Relaxed crystal structures

NaLa4NiO8 (C2/m), relaxed in r2SCAN+U:
{"group": "C2/m", "cell": {"a": 12.633, "b": 5.436, "c": 5.663, "beta": 90.26}, "sites": [["Ni", "2a", 0, 0, 0], ["Na", "2d", 0, 0.5, 0.5], ["La", "4i", 0.3623, 0, 0.0185], ["La", "4i", 0.3622, 0.5, 0.4868], ["O", "8j", 0.0143, 0.2366, 0.2305], ["O", "4i", 0.1796, 0, 0.9367], ["O", "4i", 0.1847, 0.5, 0.5658]]}

Sr2La2NiAlO8 (Cmmm), relaxed in r2SCAN+U:
{"group": "Cmmm", "cell": {"a": 12.76, "b": 5.313, "c": 5.314}, "sites": [["Ni", "2a", 0, 0, 0], ["Al", "2c", 0.5, 0, 0.5], ["La", "4g", 0.3592, 0, 0], ["Sr", "4h", 0.1423, 0, 0.5], ["O", "8n", 0, 0.2532, 0.2445], ["O", "4g", 0.1747, 0, 0], ["O", "4h", 0.3457, 0, 0.5]]}

SrLa3MgNiO8 (Cm), relaxed in r2SCAN+U:
{"group": "Cm", "cell": {"a": 12.778, "b": 5.369, "c": 5.408, "beta": 90}, "sites": [["Ni", "2a", 0, 0, 0], ["Mg", "2a", 0.5, 0, 0.4996], ["Sr", "2a", 0.8608, 0, 0.4992], ["La", "2a", 0.1418, 0, 0.5025], ["La", "2a", 0.3647, 0, 0.0063], ["La", "2a", 0.6441, 0, 0.9926], ["O", "4b", 0.0091, 0.2441, 0.239], ["O", "4b", 0.0014, 0.2446, 0.761], ["O", "2a", 0.1814, 0, 0.9816], ["O", "2a", 0.8281, 0, 0.0091], ["O", "2a", 0.3291, 0, 0.4786], ["O", "2a", 0.6681, 0, 0.5174]]}

SrLa3ZnNiO8 (Cm), relaxed in r2SCAN+U:
{"group": "Cm", "cell": {"a": 12.754, "b": 5.387, "c": 5.451, "beta": 90.05}, "sites": [["Ni", "2a", 0, 0, 0], ["Zn", "2a", 0.5005, 0, 0.499], ["Sr", "2a", 0.8624, 0, 0.4976], ["La", "2a", 0.1418, 0, 0.5054], ["La", "2a", 0.3657, 0, 0.0088], ["La", "2a", 0.6451, 0, 0.9888], ["O", "4b", 0.0126, 0.2444, 0.2384], ["O", "4b", 0.0001, 0.2453, 0.7612], ["O", "2a", 0.1826, 0, 0.9695], ["O", "2a", 0.829, 0, 0.0152], ["O", "2a", 0.3274, 0, 0.4672], ["O", "2a", 0.6706, 0, 0.527]]}

SrLa3ZnNiO8 (P4mm), relaxed in r2SCAN+U:
{"group": "P4mm", "cell": {"a": 3.819, "c": 12.849}, "sites": [["Ni", "1a", 0, 0, 0], ["Zn", "1b", 0.5, 0.5, 0.4847], ["Sr", "1b", 0.5, 0.5, 0.1283], ["La", "1b", 0.5, 0.5, 0.8548], ["La", "1a", 0, 0, 0.3427], ["La", "1a", 0, 0, 0.6306], ["O", "2c", 0.5, 0, 0.9844], ["O", "2c", 0.5, 0, 0.4921], ["O", "1a", 0, 0, 0.1642], ["O", "1a", 0, 0, 0.8128], ["O", "1b", 0.5, 0.5, 0.3178], ["O", "1b", 0.5, 0.5, 0.6701]]}
